Relaxed structures from a DFT study of these cases:
- MoOF4 adsorbed on a full inhibitor layer of acetic acid (bound by AcOH + OH* → C2H3O2* + H2O; 5.4 per nm²) on amorphous Al2O3 with 7.2 OH per nm²
- the reaction [C2H3O2]* + MoOF4 → F* + [C2H3O2]MoOF3* at a full inhibitor layer of acetic acid (bound by AcOH + OH* → C2H3O2* + H2O; 5.4 per nm²) on amorphous Al2O3 with 7.2 OH per nm²
- the reaction MoOF4 → MoOF3* + F* at a full inhibitor layer of acetic acid (bound by AcOH + OH* → C2H3O2* + H2O; 5.4 per nm²) on amorphous Al2O3 with 7.2 OH per nm²
- the reaction O-H* + MoOF4 → O-MoOF3* + HF at a full inhibitor layer of acetic acid (bound by AcOH + OH* → C2H3O2* + H2O; 5.4 per nm²) on amorphous Al2O3 with 7.2 OH per nm²
- MoOF4 adsorbed on a full inhibitor layer of acetic acid (bound by AcOH + OH* → C2H3O2* + H2O; 5.4 per nm²), less one molecule per cell, on amorphous Al2O3 with 7.2 OH per nm²
- the reaction [C2H3O2]* + MoOF4 → F* + [C2H3O2]MoOF3* at a full inhibitor layer of acetic acid (bound by AcOH + OH* → C2H3O2* + H2O; 5.4 per nm²), less one molecule per cell, on amorphous Al2O3 with 7.2 OH per nm²
- the reaction MoOF4 → MoOF3* + F* at a full inhibitor layer of acetic acid (bound by AcOH + OH* → C2H3O2* + H2O; 5.4 per nm²), less one molecule per cell, on amorphous Al2O3 with 7.2 OH per nm²
- the reaction O-H* + MoOF4 → O-MoOF3* + HF at a full inhibitor layer of acetic acid (bound by AcOH + OH* → C2H3O2* + H2O; 5.4 per nm²), less one molecule per cell, on amorphous Al2O3 with 7.2 OH per nm²

They can include metastable forms and reference structures, such as a clean host or a free molecule. Learned potentials proposed many of the starting structures, and made any amorphous part.

A slab (Al36C10H24O66), relaxed in r2SCAN+rVV10 with the first 52 atoms held:
136
Lattice="10.3634 0 0 -0.0736 10.699 0 0 0 27.5" pbc="T T F"
H 0.559 4.656 6
H 9.607 0.713 6.199
H 5.632 10.403 6.731
O 0.467 5.129 6.829
O 9.748 10.666 6.761
H 9.216 6.821 7.071
O 5.081 10.394 7.52
H 5.85 3.325 7.611
H 1.074 0.032 7.696
O 8.667 6.339 7.703
O 9.895 2.857 7.856
O 7.309 9.059 7.923
O 7.394 1.112 8.008
O 5.21 2.731 8.013
O 2.407 3.369 8.13
Al 9.449 4.684 8.081
Al 1.776 5.05 8.104
O 2.843 6.349 8.106
Al 8.641 10.293 8.097
O 1.708 0.529 8.281
Al 1.059 2.227 8.485
Al 5.694 1.061 8.626
O 7.882 4.029 8.639
O 9.609 8.793 8.656
Al 8.473 2.212 8.85
Al 5.698 9.097 8.78
Al 8.071 7.672 8.858
O 3.776 9.044 9.201
Al 3.864 3.176 9.336
O 0.419 4.942 9.326
O 9.387 0.712 9.424
Al 3.141 7.388 9.432
O 4.031 1.361 9.509
O 6.329 7.542 9.528
Al 2.936 10.63 9.5
O 5.972 10.427 9.972
Al 6.879 4.149 10.114
O 0.801 2.328 10.245
O 5.134 4.168 10.174
Al 10.305 8.272 10.16
O 1.593 7.613 10.329
O 9.011 7.104 10.36
O 7.605 2.534 10.503
O 2.728 4.054 10.619
Al 0.226 0.58 10.739
O 4.096 6.629 10.674
Al 0.954 4.024 10.781
O 1.936 10.629 10.955
O 7.274 5.504 11.122
Al 5.875 6.843 11.183
O 9.971 9.604 11.252
Al 4.009 4.947 11.604
Al 5.884 10.177 11.633
Al 8.895 5.906 11.684
O 10.038 4.502 11.929
Al 8.069 1.853 12.097
Al 1.974 7.302 12.098
O 6.388 8.505 12.111
O 9.752 1.266 12.286
O 2.43 5.659 12.538
O 4.408 10.6 12.516
O 6.841 0.674 12.562
O 5.267 5.947 12.629
O 0.291 7.461 12.728
Al 2.56 10.396 12.675
O 4.534 3.607 12.764
Al 10.04 9.119 12.923
O 2.869 8.539 13.027
O 2.33 1.432 13.226
O 7.731 3.195 13.209
O 8.57 5.892 13.433
O 0.881 10.178 13.569
Al 3.518 2.569 13.745
Al 6.066 3.45 13.736
Al 0.464 1.175 13.834
Al 9.464 4.273 13.794
Al 6.906 8.588 13.834
O 8.686 8.557 13.942
Al 5.435 0.378 14.02
O 0.201 2.877 14.34
Al 2.118 5.404 14.261
Al 5.103 6.139 14.337
Al 9.668 6.933 14.44
O 5.118 2.039 14.5
H 1.543 3.327 14.646
O 0.416 5.499 14.593
O 5.485 7.833 14.596
O 2.52 3.717 14.679
Al 3.647 8.33 14.679
O 6.699 10.126 14.734
O 6.093 4.794 14.943
O 3.426 6.436 14.858
O 4.02 10.142 14.96
O 9.381 0.891 15.227
O 8.707 3.98 15.525
O 0.469 7.994 15.453
H 3.329 10.616 15.463
O 1.857 1.013 15.805
Al 7.997 10.604 15.807
O 8.403 6.659 15.882
Al 9.649 2.537 15.965
Al 7.507 5.122 16.007
O 2.512 8.505 16.125
H 8.192 7.489 16.354
C 1.324 8.14 16.359
C 1.8 1.806 16.768
O 8.244 9.17 16.872
O 7.109 0.932 16.959
O 0.798 2.571 16.992
H 3.671 2.644 17.246
O 5.568 6.488 17.16
O 8.678 2.379 17.573
C 2.972 1.932 17.698
O 6.939 4.83 17.69
H 3.486 0.976 17.793
C 7.616 1.761 17.794
C 0.957 7.914 17.79
H 0.112 7.232 17.86
C 5.939 5.632 17.961
H 0.677 8.874 18.232
C 8.441 9.302 18.179
H 1.816 7.528 18.334
H 8.244 7.199 18.602
H 2.661 2.311 18.669
O 8.979 10.277 18.668
H 5.821 1.98 18.909
H 6.821 8.168 18.928
C 7.912 8.16 18.998
C 6.896 1.962 19.083
H 4.828 4.447 19.331
C 5.294 5.434 19.301
H 4.543 6.198 19.479
H 7.232 2.873 19.568
H 7.123 1.101 19.715
H 8.222 8.266 20.034
H 6.054 5.453 20.084

A slab (Al36C10F4H24MoO67), relaxed in r2SCAN+rVV10 with the first 52 atoms held:
142
Lattice="10.3634 0 0 -0.0736 10.699 0 0 0 27.5" pbc="T T F"
H 0.559 4.656 6
H 9.607 0.713 6.199
H 5.632 10.403 6.731
O 0.467 5.129 6.829
O 9.748 10.666 6.761
H 9.216 6.821 7.071
O 5.081 10.394 7.52
H 5.85 3.325 7.611
H 1.074 0.032 7.696
O 8.667 6.339 7.703
O 9.895 2.857 7.856
O 7.309 9.059 7.923
O 7.394 1.112 8.008
O 5.21 2.731 8.013
O 2.407 3.369 8.13
Al 9.449 4.684 8.081
Al 1.776 5.05 8.104
O 2.843 6.349 8.106
Al 8.641 10.293 8.097
O 1.708 0.529 8.281
Al 1.059 2.227 8.485
Al 5.694 1.061 8.626
O 7.882 4.029 8.639
O 9.609 8.793 8.656
Al 8.473 2.212 8.85
Al 5.698 9.097 8.78
Al 8.071 7.672 8.858
O 3.776 9.044 9.201
Al 3.864 3.176 9.336
O 0.419 4.942 9.326
O 9.387 0.712 9.424
Al 3.141 7.388 9.432
O 4.031 1.361 9.509
O 6.329 7.542 9.528
Al 2.936 10.63 9.5
O 5.972 10.427 9.972
Al 6.879 4.149 10.114
O 0.801 2.328 10.245
O 5.134 4.168 10.174
Al 10.305 8.272 10.16
O 1.593 7.613 10.329
O 9.011 7.104 10.36
O 7.605 2.534 10.503
O 2.728 4.054 10.619
Al 0.226 0.58 10.739
O 4.096 6.629 10.674
Al 0.954 4.024 10.781
O 1.936 10.629 10.955
O 7.274 5.504 11.122
Al 5.875 6.843 11.183
O 9.971 9.604 11.252
Al 4.009 4.947 11.604
Al 5.899 10.168 11.634
Al 8.885 5.894 11.656
O 10.028 4.511 11.916
Al 8.078 1.855 12.103
Al 1.996 7.339 12.11
O 6.393 8.492 12.13
O 9.756 1.254 12.294
O 2.416 5.677 12.503
O 4.421 10.6 12.499
O 6.849 0.672 12.57
O 5.271 5.936 12.602
Al 2.574 10.418 12.714
O 4.512 3.623 12.794
O 0.351 7.534 12.824
Al 10.052 9.179 12.934
O 2.906 8.542 13.069
O 2.319 1.46 13.206
O 7.717 3.21 13.2
O 8.559 5.94 13.391
O 0.897 10.2 13.621
Al 6.055 3.443 13.746
Al 3.495 2.577 13.78
Al 9.434 4.307 13.779
Al 0.471 1.204 13.888
Al 6.935 8.554 13.853
Al 5.453 0.382 13.994
O 8.716 8.598 13.955
Al 2.087 5.421 14.213
O 0.149 2.917 14.326
Al 5.077 6.094 14.29
Al 9.642 6.966 14.415
O 5.116 2.033 14.501
H 1.472 3.361 14.601
O 2.464 3.747 14.647
O 0.389 5.534 14.55
O 5.54 7.755 14.631
Al 3.755 8.312 14.691
O 6.678 10.09 14.737
O 3.412 6.428 14.813
O 6.061 4.793 14.947
O 3.955 10.168 14.87
O 9.299 0.935 15.19
O 8.671 4.062 15.497
H 3.567 10.526 15.682
O 1.777 1.262 15.779
O 8.273 6.727 15.801
O 0.341 7.912 15.795
Al 7.976 10.597 15.821
Al 9.523 2.568 15.952
Al 7.455 5.157 16.032
H 8.174 7.499 16.397
F 3.339 8.309 16.418
C 1.701 2.095 16.708
O 6.985 0.873 16.925
H -0.025 5.514 16.892
C 0.73 7.516 16.9
O 8.289 9.188 16.906
O 0.616 2.716 17.004
H 3.81 2.04 17.13
H 1.71 5.693 17.177
C 0.722 6.115 17.394
C 2.899 2.487 17.521
O 8.404 2.488 17.47
H 2.982 3.575 17.511
O 6.574 5.152 17.564
C 7.392 1.797 17.709
F 3.073 10.454 17.744
O 1.196 8.396 17.761
C 8.834 9.565 18.065
O 9.347 10.662 18.185
H 0.587 6.089 18.472
Mo 2.945 8.763 18.504
H 2.751 2.176 18.556
H 5.75 2.716 18.639
C 7.2 5.383 18.703
F 3.166 6.926 18.722
F 4.79 8.825 18.702
O 8.417 5.409 18.784
C 6.582 2.068 18.93
H 8.935 7.565 18.872
C 8.703 8.583 19.183
H 6.164 1.141 19.319
H 7.656 8.575 19.502
H 7.183 2.582 19.675
H 5.78 6.599 19.691
H 5.496 4.89 19.907
C 6.282 5.644 19.861
H 9.332 8.883 20.017
O 2.428 9.214 20.015
H 6.84 5.679 20.793

A slab (Al36C10F4H24MoO67), relaxed in r2SCAN+rVV10 with the first 52 atoms held:
142
Lattice="10.3634 0 0 -0.0736 10.699 0 0 0 27.5" pbc="T T F"
H 0.559 4.656 6
H 9.607 0.713 6.199
H 5.632 10.403 6.731
O 0.467 5.129 6.829
O 9.748 10.666 6.761
H 9.216 6.821 7.071
O 5.081 10.394 7.52
H 5.85 3.325 7.611
H 1.074 0.032 7.696
O 8.667 6.339 7.703
O 9.895 2.857 7.856
O 7.309 9.059 7.923
O 7.394 1.112 8.008
O 5.21 2.731 8.013
O 2.407 3.369 8.13
Al 9.449 4.684 8.081
Al 1.776 5.05 8.104
O 2.843 6.349 8.106
Al 8.641 10.293 8.097
O 1.708 0.529 8.281
Al 1.059 2.227 8.485
Al 5.694 1.061 8.626
O 7.882 4.029 8.639
O 9.609 8.793 8.656
Al 8.473 2.212 8.85
Al 5.698 9.097 8.78
Al 8.071 7.672 8.858
O 3.776 9.044 9.201
Al 3.864 3.176 9.336
O 0.419 4.942 9.326
O 9.387 0.712 9.424
Al 3.141 7.388 9.432
O 4.031 1.361 9.509
O 6.329 7.542 9.528
Al 2.936 10.63 9.5
O 5.972 10.427 9.972
Al 6.879 4.149 10.114
O 0.801 2.328 10.245
O 5.134 4.168 10.174
Al 10.305 8.272 10.16
O 1.593 7.613 10.329
O 9.011 7.104 10.36
O 7.605 2.534 10.503
O 2.728 4.054 10.619
Al 0.226 0.58 10.739
O 4.096 6.629 10.674
Al 0.954 4.024 10.781
O 1.936 10.629 10.955
O 7.274 5.504 11.122
Al 5.875 6.843 11.183
O 9.971 9.604 11.252
Al 4.009 4.947 11.604
Al 5.867 10.165 11.634
Al 8.896 5.91 11.679
O 10.034 4.517 11.905
Al 8.043 1.863 12.085
Al 1.993 7.294 12.106
O 6.389 8.51 12.133
O 9.715 1.266 12.229
O 4.409 10.615 12.546
O 6.841 0.658 12.562
O 2.446 5.641 12.558
O 5.27 5.944 12.624
O 0.319 7.46 12.728
Al 2.557 10.415 12.703
O 4.512 3.612 12.794
Al 10.059 9.106 12.922
O 2.881 8.556 13.033
O 7.708 3.203 13.182
O 2.34 1.427 13.389
O 8.591 5.91 13.426
O 0.867 10.222 13.536
Al 0.394 1.226 13.728
Al 3.557 2.568 13.824
Al 6.074 3.474 13.753
Al 9.462 4.288 13.78
Al 6.942 8.603 13.861
Al 5.529 0.398 14.006
O 8.717 8.551 13.952
O 0.153 2.898 14.218
Al 2.14 5.376 14.282
Al 5.126 6.138 14.333
O 5.174 2.039 14.516
Al 9.697 6.921 14.46
O 0.447 5.493 14.603
O 5.532 7.823 14.62
Al 3.68 8.328 14.664
O 3.446 6.459 14.847
O 6.792 10.16 14.771
O 2.747 3.778 14.876
O 6.109 4.805 14.951
O 4.122 10.139 14.954
O 9.524 0.889 15.218
O 0.544 8.016 15.404
H 2.078 3.396 15.498
O 8.697 3.985 15.507
Al 8.134 10.609 15.825
Al 9.757 2.603 15.873
O 8.499 6.622 15.913
H 3.966 10.358 15.877
Al 7.502 5.131 16.076
O 2.558 8.553 16.114
C 1.413 8.027 16.309
H 8.258 7.453 16.368
O 1.049 2.734 16.661
O 8.356 9.144 16.847
O 7.372 0.964 17.05
O 6.047 6.356 17.162
O 9.027 2.347 17.579
H 0.257 6.809 17.635
C 1.155 7.421 17.643
O 7.028 4.509 17.747
H 2.511 1 17.847
C 7.977 1.733 17.881
C 1.389 2.789 17.919
H 2.014 6.817 17.934
C 6.163 5.439 18.005
C 8.791 9.252 18.096
H 1.06 8.217 18.386
C 1.824 1.503 18.531
O 1.36 3.868 18.524
O 9.467 10.196 18.464
H 0.942 0.862 18.617
H 8.599 7.17 18.606
C 8.345 8.15 19.012
H 7.256 8.188 19.093
C 7.412 1.867 19.249
H 6.329 1.96 19.195
H 4.632 4.546 19.155
C 5.355 5.36 19.251
H 4.811 6.284 19.424
H 2.279 1.645 19.505
H 7.649 0.949 19.793
H 7.855 2.714 19.762
F 10 5.344 19.939
H 8.801 8.265 19.991
H 5.997 5.12 20.099
F 2.164 5.871 20.137
F 0.113 2.877 20.663
Mo 1.088 4.459 20.696
F 2.658 3.467 20.89
O 0.863 4.866 22.292

A slab (Al36C10F4H24MoO67), relaxed in r2SCAN+rVV10 with the first 52 atoms held:
142
Lattice="10.3634 0 0 -0.0736 10.699 0 0 0 27.5" pbc="T T F"
H 0.559 4.656 6
H 9.607 0.713 6.199
H 5.632 10.403 6.731
O 0.467 5.129 6.829
O 9.748 10.666 6.761
H 9.216 6.821 7.071
O 5.081 10.394 7.52
H 5.85 3.325 7.611
H 1.074 0.032 7.696
O 8.667 6.339 7.703
O 9.895 2.857 7.856
O 7.309 9.059 7.923
O 7.394 1.112 8.008
O 5.21 2.731 8.013
O 2.407 3.369 8.13
Al 9.449 4.684 8.081
Al 1.776 5.05 8.104
O 2.843 6.349 8.106
Al 8.641 10.293 8.097
O 1.708 0.529 8.281
Al 1.059 2.227 8.485
Al 5.694 1.061 8.626
O 7.882 4.029 8.639
O 9.609 8.793 8.656
Al 8.473 2.212 8.85
Al 5.698 9.097 8.78
Al 8.071 7.672 8.858
O 3.776 9.044 9.201
Al 3.864 3.176 9.336
O 0.419 4.942 9.326
O 9.387 0.712 9.424
Al 3.141 7.388 9.432
O 4.031 1.361 9.509
O 6.329 7.542 9.528
Al 2.936 10.63 9.5
O 5.972 10.427 9.972
Al 6.879 4.149 10.114
O 0.801 2.328 10.245
O 5.134 4.168 10.174
Al 10.305 8.272 10.16
O 1.593 7.613 10.329
O 9.011 7.104 10.36
O 7.605 2.534 10.503
O 2.728 4.054 10.619
Al 0.226 0.58 10.739
O 4.096 6.629 10.674
Al 0.954 4.024 10.781
O 1.936 10.629 10.955
O 7.274 5.504 11.122
Al 5.875 6.843 11.183
O 9.971 9.604 11.252
Al 4.009 4.947 11.604
Al 5.867 10.165 11.633
Al 8.896 5.909 11.679
O 10.034 4.517 11.906
Al 8.043 1.863 12.085
Al 1.994 7.294 12.106
O 6.387 8.51 12.133
O 9.715 1.266 12.229
O 4.409 10.616 12.545
O 6.84 0.659 12.562
O 2.446 5.641 12.558
O 5.27 5.944 12.625
O 0.32 7.46 12.728
Al 2.558 10.415 12.703
O 4.513 3.612 12.795
Al 10.06 9.106 12.922
O 2.882 8.556 13.032
O 7.709 3.204 13.183
O 2.34 1.428 13.389
O 8.591 5.909 13.425
O 0.867 10.223 13.535
Al 0.395 1.226 13.726
Al 3.556 2.569 13.826
Al 6.074 3.474 13.754
Al 9.461 4.286 13.78
Al 6.941 8.603 13.861
O 8.716 8.551 13.95
Al 5.53 0.399 14.005
O 0.153 2.897 14.218
Al 2.139 5.375 14.282
Al 5.125 6.137 14.334
O 5.173 2.039 14.517
Al 9.696 6.921 14.458
O 0.446 5.493 14.604
O 5.531 7.822 14.621
Al 3.68 8.329 14.663
O 3.444 6.46 14.847
O 6.791 10.16 14.771
O 2.748 3.778 14.877
O 6.108 4.805 14.954
O 4.123 10.14 14.953
O 9.525 0.887 15.218
O 0.538 8.02 15.404
H 2.079 3.398 15.501
O 8.697 3.983 15.507
Al 8.133 10.608 15.824
Al 9.757 2.601 15.873
O 8.499 6.622 15.91
H 3.965 10.361 15.875
Al 7.503 5.131 16.078
O 2.554 8.557 16.11
C 1.414 8.02 16.303
H 8.26 7.453 16.366
O 1.05 2.736 16.661
O 8.353 9.143 16.847
O 7.372 0.964 17.049
O 6.059 6.353 17.173
O 9.029 2.344 17.58
H 0.308 6.722 17.592
C 1.163 7.392 17.629
H 2.35 0.897 17.832
O 7.058 4.516 17.76
C 7.979 1.731 17.881
C 1.391 2.786 17.918
H 2.053 6.85 17.948
C 6.199 5.449 18.027
C 8.785 9.244 18.098
H 0.985 8.177 18.369
C 1.78 1.493 18.546
O 1.396 3.869 18.518
O 9.453 10.189 18.475
H 8.631 7.156 18.59
H 0.857 0.94 18.747
C 8.351 8.127 19.001
H 7.261 8.141 19.073
C 7.415 1.863 19.25
H 6.332 1.965 19.195
H 4.725 4.558 19.254
C 5.432 5.39 19.3
H 2.326 1.638 19.473
H 4.876 6.308 19.463
H 7.643 0.941 19.789
H 7.865 2.704 19.766
F 10.085 5.399 19.931
H 8.796 8.242 19.985
H 6.109 5.189 20.13
F 2.262 5.87 20.104
F 0.144 2.931 20.683
Mo 1.159 4.488 20.685
F 2.704 3.458 20.876
O 0.958 4.925 22.275

A slab (Al36C10H24O66), relaxed in r2SCAN+rVV10 with the first 52 atoms held:
136
Lattice="10.3634 0 0 -0.0736 10.699 0 0 0 27.5" pbc="T T F"
H 0.559 4.656 6
H 9.607 0.713 6.199
H 5.632 10.403 6.731
O 0.467 5.129 6.829
O 9.748 10.666 6.761
H 9.216 6.821 7.071
O 5.081 10.394 7.52
H 5.85 3.325 7.611
H 1.074 0.032 7.696
O 8.667 6.339 7.703
O 9.895 2.857 7.856
O 7.309 9.059 7.923
O 7.394 1.112 8.008
O 5.21 2.731 8.013
O 2.407 3.369 8.13
Al 9.449 4.684 8.081
Al 1.776 5.05 8.104
O 2.843 6.349 8.106
Al 8.641 10.293 8.097
O 1.708 0.529 8.281
Al 1.059 2.227 8.485
Al 5.694 1.061 8.626
O 7.882 4.029 8.639
O 9.609 8.793 8.656
Al 8.473 2.212 8.85
Al 5.698 9.097 8.78
Al 8.071 7.672 8.858
O 3.776 9.044 9.201
Al 3.864 3.176 9.336
O 0.419 4.942 9.326
O 9.387 0.712 9.424
Al 3.141 7.388 9.432
O 4.031 1.361 9.509
O 6.329 7.542 9.528
Al 2.936 10.63 9.5
O 5.972 10.427 9.972
Al 6.879 4.149 10.114
O 0.801 2.328 10.245
O 5.134 4.168 10.174
Al 10.305 8.272 10.16
O 1.593 7.613 10.329
O 9.011 7.104 10.36
O 7.605 2.534 10.503
O 2.728 4.054 10.619
Al 0.226 0.58 10.739
O 4.096 6.629 10.674
Al 0.954 4.024 10.781
O 1.936 10.629 10.955
O 7.274 5.504 11.122
Al 5.875 6.843 11.183
O 9.971 9.604 11.252
Al 4.009 4.947 11.604
Al 5.869 10.166 11.633
Al 8.894 5.908 11.679
O 10.034 4.518 11.906
Al 8.045 1.866 12.087
Al 1.995 7.294 12.108
O 6.397 8.51 12.124
O 9.717 1.264 12.234
O 4.412 10.61 12.547
O 6.84 0.662 12.558
O 2.445 5.641 12.558
O 5.27 5.945 12.626
O 0.319 7.464 12.731
Al 2.56 10.416 12.702
O 4.51 3.609 12.792
Al 10.062 9.112 12.92
O 2.879 8.559 13.034
O 7.71 3.205 13.186
O 2.346 1.425 13.389
O 8.593 5.91 13.429
O 0.87 10.223 13.537
Al 0.408 1.231 13.728
Al 6.071 3.474 13.746
Al 3.552 2.576 13.837
Al 9.476 4.287 13.779
Al 6.945 8.603 13.85
Al 5.529 0.399 14.005
O 8.723 8.559 13.954
O 0.157 2.897 14.218
Al 2.146 5.372 14.286
Al 5.125 6.143 14.338
Al 9.706 6.927 14.448
O 5.177 2.041 14.514
O 0.45 5.5 14.602
O 5.532 7.832 14.602
Al 3.683 8.332 14.663
O 3.445 6.469 14.84
O 6.801 10.16 14.756
O 2.747 3.783 14.872
O 6.119 4.811 14.944
O 4.128 10.139 14.96
O 9.56 0.891 15.247
O 0.549 8.017 15.409
O 8.719 3.988 15.511
H 2.104 3.442 15.566
Al 8.147 10.613 15.8
Al 9.791 2.612 15.896
O 8.488 6.642 15.906
H 3.982 10.357 15.885
Al 7.525 5.134 16.034
O 2.564 8.543 16.13
C 1.417 8.022 16.313
H 8.245 7.477 16.352
O 1.051 2.885 16.675
O 8.37 9.167 16.852
O 7.33 0.966 16.986
O 5.886 6.472 17.129
O 8.944 2.381 17.567
C 1.152 7.396 17.642
O 7.005 4.682 17.719
H 0.158 6.961 17.676
C 7.882 1.77 17.818
H 1.899 6.614 17.803
C 1.637 3.011 17.862
O 2.518 3.834 18.03
C 6.071 5.563 17.953
C 8.704 9.277 18.13
H 1.278 8.142 18.429
H 0.885 1.109 18.561
H 8.449 7.182 18.573
O 9.328 10.225 18.567
C 1.186 2.08 18.949
H 6.15 2.153 18.97
H 4.42 4.73 18.952
H 7.112 8.212 19.031
C 8.203 8.156 18.998
C 7.208 1.951 19.134
C 5.251 5.404 19.187
H 0.303 2.508 19.427
H 4.83 6.361 19.485
H 7.296 1.014 19.687
H 1.974 1.987 19.693
H 7.665 2.762 19.691
H 5.837 4.965 19.993
H 8.613 8.246 20

A slab (Al36C10H24O66), relaxed in r2SCAN+rVV10 with the first 52 atoms held:
136
Lattice="10.3634 0 0 -0.0736 10.699 0 0 0 27.5" pbc="T T F"
H 0.559 4.656 6
H 9.607 0.713 6.199
H 5.632 10.403 6.731
O 0.467 5.129 6.829
O 9.748 10.666 6.761
H 9.216 6.821 7.071
O 5.081 10.394 7.52
H 5.85 3.325 7.611
H 1.074 0.032 7.696
O 8.667 6.339 7.703
O 9.895 2.857 7.856
O 7.309 9.059 7.923
O 7.394 1.112 8.008
O 5.21 2.731 8.013
O 2.407 3.369 8.13
Al 9.449 4.684 8.081
Al 1.776 5.05 8.104
O 2.843 6.349 8.106
Al 8.641 10.293 8.097
O 1.708 0.529 8.281
Al 1.059 2.227 8.485
Al 5.694 1.061 8.626
O 7.882 4.029 8.639
O 9.609 8.793 8.656
Al 8.473 2.212 8.85
Al 5.698 9.097 8.78
Al 8.071 7.672 8.858
O 3.776 9.044 9.201
Al 3.864 3.176 9.336
O 0.419 4.942 9.326
O 9.387 0.712 9.424
Al 3.141 7.388 9.432
O 4.031 1.361 9.509
O 6.329 7.542 9.528
Al 2.936 10.63 9.5
O 5.972 10.427 9.972
Al 6.879 4.149 10.114
O 0.801 2.328 10.245
O 5.134 4.168 10.174
Al 10.305 8.272 10.16
O 1.593 7.613 10.329
O 9.011 7.104 10.36
O 7.605 2.534 10.503
O 2.728 4.054 10.619
Al 0.226 0.58 10.739
O 4.096 6.629 10.674
Al 0.954 4.024 10.781
O 1.936 10.629 10.955
O 7.274 5.504 11.122
Al 5.875 6.843 11.183
O 9.971 9.604 11.252
Al 4.009 4.947 11.604
Al 5.871 10.166 11.633
Al 8.894 5.909 11.679
O 10.034 4.519 11.905
Al 8.045 1.865 12.086
Al 1.995 7.294 12.109
O 6.398 8.511 12.127
O 9.716 1.263 12.231
O 4.414 10.609 12.546
O 6.842 0.661 12.56
O 2.447 5.642 12.561
O 5.27 5.946 12.625
O 0.319 7.463 12.731
Al 2.561 10.415 12.703
O 4.512 3.61 12.792
Al 10.062 9.112 12.921
O 2.88 8.557 13.037
O 7.71 3.204 13.184
O 2.346 1.425 13.389
O 8.593 5.912 13.428
O 0.87 10.223 13.537
Al 0.406 1.23 13.726
Al 6.072 3.473 13.747
Al 3.552 2.577 13.834
Al 9.473 4.288 13.778
Al 6.946 8.605 13.854
Al 5.528 0.4 14.005
O 8.723 8.559 13.958
O 0.157 2.898 14.209
Al 2.147 5.372 14.289
Al 5.127 6.143 14.335
Al 9.708 6.925 14.449
O 5.175 2.041 14.516
O 0.45 5.497 14.599
O 5.533 7.831 14.609
Al 3.682 8.33 14.668
O 3.447 6.467 14.846
O 6.797 10.163 14.763
O 2.749 3.782 14.877
O 6.118 4.81 14.943
O 4.12 10.141 14.957
O 9.554 0.892 15.236
O 0.56 8.013 15.404
H 2.086 3.429 15.545
O 8.718 3.986 15.512
Al 8.146 10.617 15.804
Al 9.797 2.611 15.888
O 8.504 6.634 15.913
H 3.94 10.379 15.871
Al 7.521 5.134 16.043
O 2.568 8.543 16.139
C 1.421 8.018 16.316
H 8.254 7.468 16.354
O 1.071 2.833 16.649
O 8.372 9.169 16.853
O 7.352 0.98 17
O 5.962 6.426 17.121
O 8.987 2.374 17.577
C 1.146 7.391 17.641
O 6.999 4.602 17.719
H 0.167 6.922 17.651
C 7.924 1.767 17.836
C 1.633 2.98 17.847
H 1.911 6.633 17.83
C 6.082 5.499 17.942
O 2.259 3.984 18.128
C 8.72 9.273 18.128
H 2.016 0.943 18.302
H 1.221 8.147 18.425
H 8.493 7.175 18.569
O 9.346 10.221 18.563
C 1.512 1.797 18.762
H 4.316 4.781 18.828
H 0.471 1.502 18.876
H 6.209 2.082 19.036
C 8.233 8.145 18.995
H 7.142 8.186 19.031
C 5.202 5.35 19.133
C 7.279 1.93 19.168
H 4.863 6.325 19.475
H 7.428 1.001 19.724
H 1.964 2.016 19.726
H 7.721 2.761 19.708
H 5.706 4.807 19.93
H 8.646 8.237 19.996
